Relaxed structures from a DFT study of the gas-phase silylation TiI4 + SiH2Cl2 → Ti(SiHCl2)I3 + HI

They can include metastable forms and fragments. Learned potentials proposed many of the starting structures.

A free molecule (2 Cl, 1 H, 3 I, 1 Si and 1 Ti atoms, singlet), relaxed in ωB97X-D3(BJ):
8
pbc="F F F"
Ti 1.271 0.124 -0.727
Cl -0.599 -0.553 2.434
Si -0.91 -0.167 0.445
H -1.733 -1.268 -0.096
Cl -2.019 1.552 0.303
I 1.916 -2.217 -0.162
I 1.992 2.041 0.69
I 0.082 0.489 -2.887
